Relaxed structures: R-3m CsICl2(11-20) on P-6m2 InSe(0001)

2 cells of CsICl2(11-20) on 6 of InSe(0001), with [2-201] along [11-20]; the film is strained by −1.4% and −3.2% in the plane and +1.8% along its normal. The learned potential PET-MAD placed the film on the substrate, for up to three pairs of terminations. DFT then relaxed up to 6 Å on each side of the interface, with the rest of the substrate held and the rest of the film rigid, and the same atoms of each slab alone.

The interface (24 Cl, 12 Cs, 12 I, 48 In and 48 Se atoms), relaxed in r2SCAN+rVV10:
144
Lattice="-8.0519 0 0 2.013 -10.4598 0 0 0 64" pbc="T T F"
Se -6.034 -10.453 6.93
Se -2.008 -10.453 6.93
Se -4.021 -6.966 6.93
Se 0.005 -6.966 6.93
Se -6.034 -3.48 6.93
Se -2.008 -3.48 6.93
In -6.034 -8.129 8.202
In -2.008 -8.129 8.202
In -4.021 -4.643 8.202
In 0.005 -4.643 8.202
In -6.034 -1.156 8.202
In -2.008 -1.156 8.202
In -6.039 -8.135 10.991
In -2.013 -8.135 10.991
In -4.026 -4.649 10.991
In 0 -4.649 10.991
In -6.039 -1.162 10.991
In -2.013 -1.162 10.991
Se -4.026 -6.973 12.259
Se 0 -6.973 12.259
Se -6.039 -3.487 12.259
Se -2.013 -3.487 12.259
Se -4.026 0 12.259
Se 0 0 12.259
Se -4.026 -9.298 15.381
Se 0 -9.298 15.381
Se -6.039 -5.811 15.381
Se -2.013 -5.811 15.381
Se -4.026 -2.324 15.381
Se 0 -2.324 15.381
In -4.026 -6.973 16.649
In 0 -6.973 16.649
In -6.039 -3.487 16.649
In -2.013 -3.487 16.649
In -4.026 0 16.649
In 0 0 16.649
In -4.026 -6.973 19.436
In 0 -6.973 19.436
In -6.039 -3.487 19.436
In -2.013 -3.487 19.436
In -4.026 0 19.436
In 0 0 19.436
Se -4.026 -9.298 20.704
Se 0 -9.298 20.704
Se -6.039 -5.811 20.704
Se -2.013 -5.811 20.704
Se -4.026 -2.324 20.704
Se 0 -2.324 20.704
Se -4.026 -6.973 23.826
Se 0 -6.973 23.826
Se -6.039 -3.487 23.826
Se -2.013 -3.487 23.826
Se -4.026 0 23.826
Se 0 0 23.826
In -6.039 -8.135 25.094
In -2.013 -8.135 25.094
In -4.026 -4.649 25.094
In 0 -4.649 25.094
In -6.039 -1.162 25.094
In -2.013 -1.162 25.094
In -6.039 -8.135 27.882
In -2.013 -8.135 27.882
In -4.026 -4.649 27.882
In 0 -4.649 27.882
In -6.039 -1.162 27.882
In -2.013 -1.162 27.882
Se -4.026 -6.973 29.149
Se 0 -6.973 29.149
Se -6.039 -3.487 29.149
Se -2.013 -3.487 29.149
Se -4.026 0 29.149
Se 0 0 29.149
Se -4.026 -9.298 32.271
Se 0 -9.298 32.271
Se -6.039 -5.811 32.271
Se -2.013 -5.811 32.271
Se -4.026 -2.324 32.271
Se 0 -2.324 32.271
In -4.026 -6.97 33.542
In 0.002 -6.974 33.528
In -6.038 -3.483 33.536
In -2.014 -3.484 33.545
In -4.027 0 33.547
In -0.001 -0.002 33.521
In -4.02 -6.97 36.337
In 0.006 -6.978 36.306
In -6.03 -3.465 36.322
In -2.022 -3.485 36.337
In -4.043 -0.02 36.343
In -0.008 -0.008 36.294
Se -4.058 -9.3 37.583
Se 0.005 -9.307 37.577
Se -6.046 -5.799 37.581
Se -1.986 -5.824 37.586
Se -4.026 -2.332 37.618
Se 0.001 -2.322 37.6
I -2.385 -10.052 40.916
Cl -1.07 -7.864 40.943
Cl -4.779 -7.017 40.934
I -3.48 -4.821 40.919
Cl -2.122 -2.657 40.913
Cl -5.77 -1.75 40.903
Cs 1.611 -10.064 41.105
Cs 0.58 -4.81 41.1
Cs -2.927 -7.454 44.083
Cs -3.933 -2.22 44.076
Cl -0.179 -9.653 44.174
I 1.102 -7.451 44.175
Cl -5.669 -5.25 44.175
Cl -1.195 -4.42 44.162
I 0.094 -2.222 44.163
Cl -6.668 -0.025 44.169
I -2.417 -10.075 47.305
Cs 1.609 -10.076 47.307
Cl -1.136 -7.872 47.306
Cl -4.705 -7.047 47.308
I -3.424 -4.845 47.305
Cs 0.602 -4.846 47.307
Cl -2.142 -2.642 47.306
Cl -5.712 -1.817 47.308
Cl -0.176 -9.662 50.48
Cs -2.92 -7.461 50.479
I 1.105 -7.46 50.478
Cl -5.665 -5.257 50.479
Cl -1.183 -4.432 50.48
Cs -3.927 -2.231 50.479
I 0.099 -2.23 50.478
Cl -6.671 -0.027 50.479
I -2.423 -10.073 53.636
Cl -1.121 -7.876 53.633
Cl -4.728 -7.037 53.641
I -3.43 -4.843 53.636
Cl -2.128 -2.646 53.633
Cl -5.734 -1.808 53.641
Cs 1.603 -10.075 53.73
Cs 0.597 -4.845 53.73
Cs -2.92 -7.456 56.647
Cs -3.926 -2.226 56.647
Cl -0.265 -9.609 56.993
I 1.101 -7.452 57.029
Cl -5.578 -5.295 56.974
Cl -1.272 -4.379 56.993
I 0.095 -2.222 57.029
Cl -6.585 -0.065 56.974

The strained slab of R-3m CsICl2(11-20) alone (24 Cl, 12 Cs and 12 I atoms), relaxed in r2SCAN+rVV10:
48
Lattice="-8.0519 0 0 2.013 -10.4598 0 0 0 30.24" pbc="T T F"
I -2.412 -10.077 6.986
Cl -1.042 -7.913 7.042
Cl -4.779 -7.006 7.019
I -3.417 -4.846 6.983
Cl -2.046 -2.684 7.043
Cl -5.786 -1.778 7.027
Cs 1.62 -10.079 7.363
Cs 0.611 -4.853 7.372
Cs -2.904 -7.46 10.285
Cs -3.92 -2.237 10.28
Cl -0.186 -9.657 10.366
I 1.113 -7.466 10.375
Cl -5.637 -5.272 10.377
Cl -1.193 -4.426 10.37
I 0.107 -2.234 10.376
Cl -6.644 -0.04 10.374
I -2.407 -10.087 13.534
Cs 1.62 -10.088 13.535
Cl -1.125 -7.884 13.535
Cl -4.694 -7.059 13.536
I -3.413 -4.857 13.534
Cs 0.613 -4.858 13.535
Cl -2.131 -2.654 13.535
Cl -5.701 -1.829 13.536
Cl -0.165 -9.674 16.709
Cs -2.909 -7.473 16.708
I 1.116 -7.472 16.706
Cl -5.654 -5.269 16.707
Cl -1.172 -4.444 16.709
Cs -3.916 -2.243 16.708
I 0.11 -2.242 16.706
Cl -6.661 -0.039 16.707
I -2.412 -10.085 19.864
Cl -1.11 -7.888 19.862
Cl -4.717 -7.049 19.87
I -3.419 -4.855 19.864
Cl -2.117 -2.658 19.862
Cl -5.724 -1.819 19.87
Cs 1.614 -10.087 19.958
Cs 0.607 -4.857 19.958
Cs -2.909 -7.467 22.875
Cs -3.916 -2.238 22.875
Cl -0.254 -9.621 23.221
Cl -5.567 -5.306 23.202
Cl -1.261 -4.391 23.221
Cl -6.574 -0.076 23.202
I 1.112 -7.464 23.257
I 0.106 -2.234 23.257
